Relaxed point defects in RbCO2N4 (C2/c)

Each is one defect in a periodic cell, named by the atoms that it adds and removes. Nearby atoms may have rearranged, and its site needn't be the most stable one. Unless it was free, the lattice is the bulk crystal's, which may come from another functional.

Rb in place of one C atom (C11N48O24Rb13, charge -2, atomic moments summing to 0.6 μB), loosely relaxed in r2SCAN+rVV10:
96
Lattice="-5.9068 0 -8.4967 0 11.4934 0 7.5604 5.7467 -8.2964" pbc="T T T"
N 1.789 14.901 -16.134
Rb 1.247 5.976 -14.811
Rb 0.608 10.81 -14.766
O 2.38 8.676 -14.334
N 3.392 8.269 -13.693
N -1.048 13.858 -13.666
N -0.159 14.805 -13.465
O 3.43 7.065 -13.301
O -0.952 12.665 -13.27
N 1.625 13.225 -13.175
C 1.1 14.454 -13.02
N 2.883 13.054 -12.775
N -1.623 7.307 -12.669
N 1.761 15.523 -12.537
N -1.448 9.634 -12.294
C 3.539 14.115 -12.251
C -0.974 8.375 -12.163
N 3.024 15.353 -12.135
O 1.194 10.031 -11.883
N 4.767 13.731 -11.776
N 0.188 8.009 -11.525
N 1.157 8.889 -11.356
O -2.295 2.652 -11.106
Rb -0.846 5.084 -10.851
Rb 4.085 10.972 -10.852
Rb 3.892 6.255 -10.602
O 2.122 8.496 -10.627
Rb -0.806 11.919 -10.458
O -3.654 8.468 -10.366
O 0.774 14.338 -10.081
O 5.486 8.407 -9.997
N -2.629 8.608 -9.555
N 1.824 14.756 -9.511
N 6.511 8.834 -9.393
N 2.747 13.863 -9.281
O 1.89 4.5 -9.188
N -1.982 7.627 -9.161
O -2.372 9.843 -9.227
N -4.329 3.86 -9.096
O 6.57 10.053 -9.07
C -4.795 2.611 -8.902
C 3.975 14.224 -8.785
N 4.474 15.476 -8.788
N -3.091 4.125 -8.704
N 2.48 10.807 -8.657
N 1.155 10.891 -8.739
N -4.055 1.596 -8.409
Rb 0.654 6.931 -8.419
N 5.733 15.638 -8.406
N 4.656 13.147 -8.32
C -2.373 3.13 -8.138
N -2.81 1.86 -8.01
N 0.589 9.986 -7.963
C 6.434 14.549 -8.025
O 3.546 7.321 -7.866
N 5.899 13.308 -7.917
O -4.973 7.009 -7.814
C 2.698 9.78 -7.829
N -1.171 3.619 -7.674
N -4.884 8.23 -7.514
O -0.268 13.026 -7.491
N 4.28 8.241 -7.362
N 1.555 9.265 -7.366
N 3.97 9.497 -7.372
N -0.24 2.771 -7.283
O -3.879 8.655 -6.879
O 5.391 7.934 -6.837
O 0.755 3.282 -6.685
Rb -2.044 10.849 -6.504
Rb -2.44 6.164 -6.355
Rb 2.783 5.154 -6.258
Rb 2.05 12.038 -5.924
O 3.81 14.215 -5.782
O -0.764 8.501 -5.582
O 0.635 6.853 -5.35
N -3.231 3.412 -5.165
N 0.357 8.086 -5.186
N -1.564 1.73 -4.712
C -2.008 2.997 -4.678
N 3.041 7.455 -4.582
N 1.157 8.976 -4.645
C 2.473 8.669 -4.436
N -0.31 1.519 -4.291
N -1.298 4.055 -4.234
N 3.206 9.781 -4.175
C 0.394 2.578 -3.85
N -0.065 3.837 -3.775
O 2.52 4.285 -3.556
O -1.932 10.103 -3.466
N 1.632 2.18 -3.389
N 2.569 3.072 -3.191
N -1.89 8.882 -3.154
O -0.894 8.439 -2.509
Rb 0.745 6.176 -2.198
Rb 0.746 10.911 -2.069
N -0.126 2.187 -0.823

O in place of one Rb atom (C12N48O25Rb11, charge +1), loosely relaxed in r2SCAN+rVV10:
96
Lattice="-5.9068 0 -8.4967 0 11.4934 0 7.5604 5.7467 -8.2964" pbc="T T T"
N 1.895 14.966 -15.908
Rb 0.99 6.211 -14.616
O 2.466 8.771 -14.187
N -1.007 14.04 -13.794
N 3.475 8.332 -13.588
N -0.096 14.955 -13.472
O -1.001 12.859 -13.388
O 3.556 7.107 -13.28
N -1.547 7.442 -12.95
C 1.07 14.549 -12.914
N 1.513 13.271 -12.797
N 2.729 13.066 -12.436
N 1.797 15.571 -12.395
C -0.883 8.427 -12.295
C 3.541 14.121 -12.154
N -1.424 9.651 -12.084
N 3.013 15.356 -12.013
N 0.327 8.012 -11.824
O 1.164 10.139 -11.788
N 4.8 13.739 -11.814
N 1.232 8.928 -11.491
O -2.198 2.776 -10.976
O 2.234 8.486 -10.853
Rb -0.584 12.021 -10.589
Rb -0.636 5.26 -10.53
Rb 3.844 6.244 -10.52
Rb 3.849 10.985 -10.541
O -3.592 8.547 -10.136
O 5.391 8.503 -9.964
O 0.931 14.302 -9.865
N -2.604 8.95 -9.474
N 6.422 8.943 -9.376
N 1.997 14.694 -9.327
N -1.688 8.014 -9.199
O 6.548 10.164 -9.154
O -2.541 10.142 -9.092
N 2.907 13.753 -9.101
N -4.378 3.886 -8.979
O 2.136 4.417 -9.028
N 4.696 15.372 -8.888
C -4.926 2.655 -8.807
C -0.457 8.393 -8.781
N 0.028 9.667 -8.824
C 4.166 14.131 -8.765
N -3.161 4.092 -8.594
N 4.99 13.076 -8.49
N 5.906 15.589 -8.498
N 0.304 7.319 -8.403
N 1.26 9.859 -8.436
N -4.205 1.623 -8.287
C -2.447 3.065 -8.055
N 6.199 13.286 -8.124
N 1.538 7.528 -8.033
C 1.976 8.795 -8.041
C 6.644 14.568 -7.987
N -2.976 1.822 -7.931
O -4.764 7.125 -7.727
O -0.408 12.81 -7.695
N -1.223 3.454 -7.61
O 4.27 7.067 -7.571
N 3.254 9.129 -7.605
N -0.313 2.522 -7.351
N 4.127 8.272 -7.417
N -4.753 8.3 -7.304
O 0.713 2.924 -6.74
O 5.516 9.094 -6.711
O 5.3 10.321 -6.599
O -3.82 8.705 -6.55
Rb -2.256 6.174 -6.279
Rb -2.165 10.967 -6.32
Rb 2.359 11.965 -6.273
Rb 2.283 5.201 -6.226
O 3.967 14.454 -6.049
O -0.577 8.663 -5.916
N 0.445 8.286 -5.276
N -3.152 3.485 -4.991
N 1.324 9.232 -4.982
O 0.552 7.08 -4.931
N 3.125 7.653 -4.823
N -1.414 1.827 -4.668
C -1.922 3.082 -4.574
C 2.563 8.851 -4.548
N -0.181 1.627 -4.294
N -1.181 4.131 -4.121
N 3.254 9.864 -3.969
C 0.55 2.671 -3.829
N 0.051 3.928 -3.756
O -1.977 10.141 -3.566
O 2.635 4.4 -3.464
N 1.777 2.277 -3.373
N -1.848 8.922 -3.273
N 2.698 3.19 -3.11
O -0.789 8.522 -2.727
Rb 0.758 6.27 -2.052
Rb 0.743 11.033 -2.143
N -0.252 2.263 -0.723

N in place of one Rb atom (C12N49O24Rb11, charge -2), loosely relaxed in r2SCAN+rVV10:
96
Lattice="-5.9068 0 -8.4967 0 11.4934 0 7.5604 5.7467 -8.2964" pbc="T T T"
O 1.123 10.405 -15.968
N 1.839 15.134 -15.848
Rb 0.846 6.33 -14.705
O 2.384 8.658 -13.936
N -1.027 14.055 -13.83
N 3.461 8.23 -13.467
O -1.037 12.861 -13.455
N -0.127 14.963 -13.49
O 3.595 6.998 -13.212
N -1.631 7.377 -12.854
C 1.031 14.562 -12.884
N 1.441 13.285 -12.699
N 1.722 15.609 -12.362
C -0.946 8.399 -12.282
N 2.678 13.096 -12.322
N -1.445 9.654 -12.194
C 3.475 14.173 -12.112
N 2.951 15.412 -11.962
N 0.25 7.973 -11.776
N 4.756 13.798 -11.801
O 1.114 10.089 -11.685
N 1.163 8.866 -11.429
O -2.134 2.779 -11.094
O 2.163 8.393 -10.804
Rb -0.67 12.013 -10.575
Rb 4.005 6.348 -10.453
Rb 3.738 10.95 -10.453
Rb -0.695 5.205 -10.403
O -3.557 8.375 -10.409
O 5.57 8.792 -10.238
O 0.958 14.256 -9.861
N -2.645 8.787 -9.641
N -1.704 7.916 -9.336
N 2.017 14.693 -9.333
O -2.696 9.968 -9.19
O 2.113 4.427 -9.061
N 2.952 13.785 -9.098
N 4.689 15.458 -8.942
C -0.528 8.361 -8.79
N -0.082 9.636 -8.825
C 4.22 14.202 -8.799
C -5.012 2.546 -8.745
N 5.07 13.157 -8.606
N -4.558 3.868 -8.482
N -3.177 4.093 -8.539
N 1.152 9.867 -8.457
N 5.913 15.712 -8.548
N -4.245 1.559 -8.373
N 0.185 7.353 -8.233
N 6.292 13.407 -8.221
C -2.51 3.035 -8.057
O -4.54 7.5 -8.02
C 1.923 8.825 -8.046
C 6.641 14.702 -8.023
N -3.001 1.806 -7.856
N -5.213 4.808 -7.765
N 1.414 7.58 -7.848
N -1.212 3.41 -7.7
O 4.026 7.107 -7.698
N 3.17 9.235 -7.694
O -0.373 12.759 -7.73
N -0.304 2.5 -7.453
N 4.092 8.325 -7.358
N -4.734 8.528 -7.343
O 0.756 2.922 -6.889
O 5.061 8.753 -6.705
Rb -2.449 6.128 -6.376
O -3.931 8.836 -6.411
Rb -2.166 10.982 -6.427
Rb 2.335 11.972 -6.357
Rb 2.216 5.204 -6.241
O 3.946 14.488 -6.086
O -0.677 8.639 -5.836
N 0.374 8.265 -5.244
N 1.288 9.2 -5.044
N -3.168 3.404 -4.931
O 0.477 7.069 -4.863
N 3.055 7.587 -4.767
N -1.37 1.79 -4.719
C -1.889 3.037 -4.643
C 2.531 8.824 -4.611
N -0.111 1.623 -4.369
N -1.107 4.134 -4.427
N 0.136 3.962 -4.074
N 3.242 9.867 -4.124
C 0.597 2.692 -3.949
O -1.999 10.189 -3.631
N 1.818 2.314 -3.448
O 2.622 4.465 -3.364
N -1.882 8.974 -3.309
N 2.725 3.222 -3.142
O -0.807 8.578 -2.778
Rb 0.783 11.056 -2.163
Rb 0.526 6.157 -2.005
N -0.845 3.286 -1.413
N -0.302 2.251 -0.849

N in place of one Rb atom (C12N49O24Rb11, charge -1, atomic moments summing to 0.7 μB), loosely relaxed in r2SCAN+rVV10:
96
Lattice="-5.9068 0 -8.4967 0 11.4934 0 7.5604 5.7467 -8.2964" pbc="T T T"
N 1.873 15.006 -15.934
N 1.971 10.815 -15.059
O 0.833 10.961 -15.115
Rb 0.817 6.245 -14.783
O 2.355 8.615 -14.081
N -1.046 14.05 -13.79
N 3.432 8.208 -13.57
N -0.121 14.955 -13.516
O -1.05 12.872 -13.363
O 3.566 6.978 -13.321
C 1.068 14.553 -12.969
N -1.611 7.386 -12.875
N 1.534 13.279 -12.949
N 2.766 13.088 -12.556
N 1.76 15.592 -12.438
C -0.928 8.411 -12.306
N -1.443 9.656 -12.182
C 3.515 14.156 -12.186
N 2.993 15.395 -12.04
N 0.282 7.999 -11.818
O 1.138 10.118 -11.794
N 4.776 13.78 -11.798
N 1.197 8.9 -11.506
O -2.228 2.813 -11.008
O 2.213 8.446 -10.894
Rb -0.674 12.006 -10.59
Rb -0.637 5.267 -10.528
Rb 3.975 6.319 -10.485
Rb 3.731 10.988 -10.527
O -3.603 8.414 -10.297
O 5.519 8.745 -10.016
O 0.933 14.281 -9.951
N -2.634 8.84 -9.606
N 6.668 9.054 -9.564
N 1.988 14.698 -9.398
N -1.698 7.958 -9.308
O -2.627 10.047 -9.225
O 2.09 4.427 -9.107
N 2.9 13.775 -9.149
N -4.376 3.909 -8.913
N -0.025 9.648 -8.863
N 4.67 15.408 -8.933
C -4.868 2.637 -8.847
C -0.493 8.382 -8.806
C 4.162 14.164 -8.793
N -3.13 4.101 -8.55
N 1.214 9.875 -8.505
N 4.943 13.101 -8.469
N 5.903 15.621 -8.544
N -4.174 1.587 -8.383
N 0.223 7.358 -8.279
C -2.424 3.033 -8.093
C 1.965 8.827 -8.078
N 6.17 13.315 -8.076
N -2.918 1.79 -7.991
C 6.608 14.595 -8.013
O -4.69 7.22 -7.911
N 1.456 7.581 -7.904
O 4.07 7.109 -7.712
N 3.212 9.231 -7.705
O -0.342 12.785 -7.711
N -1.181 3.424 -7.649
N -0.264 2.512 -7.397
N 4.144 8.331 -7.397
N -4.744 8.366 -7.398
O 0.777 2.923 -6.808
O 5.148 8.764 -6.79
O -3.817 8.747 -6.624
Rb -2.13 10.956 -6.422
Rb 2.374 11.933 -6.357
Rb 2.271 5.24 -6.279
Rb -2.304 6.163 -6.339
O 3.9 14.459 -6.021
O -0.661 8.634 -5.861
N 0.385 8.259 -5.26
N -3.218 3.387 -5.01
N 1.291 9.196 -5.043
O 0.483 7.061 -4.881
N 3.068 7.593 -4.776
N -1.43 1.777 -4.697
C -1.952 3.023 -4.641
C 2.534 8.822 -4.606
N -0.177 1.612 -4.333
N -1.209 4.116 -4.319
N 3.235 9.859 -4.092
N 0.034 3.95 -3.96
C 0.527 2.687 -3.914
O -1.959 10.168 -3.628
O 2.589 4.452 -3.452
N 1.752 2.32 -3.421
N -1.869 8.957 -3.285
N 2.662 3.232 -3.135
O -0.816 8.558 -2.713
Rb 0.763 11.018 -2.153
Rb 0.525 6.145 -2.043
N -0.233 2.299 -0.774
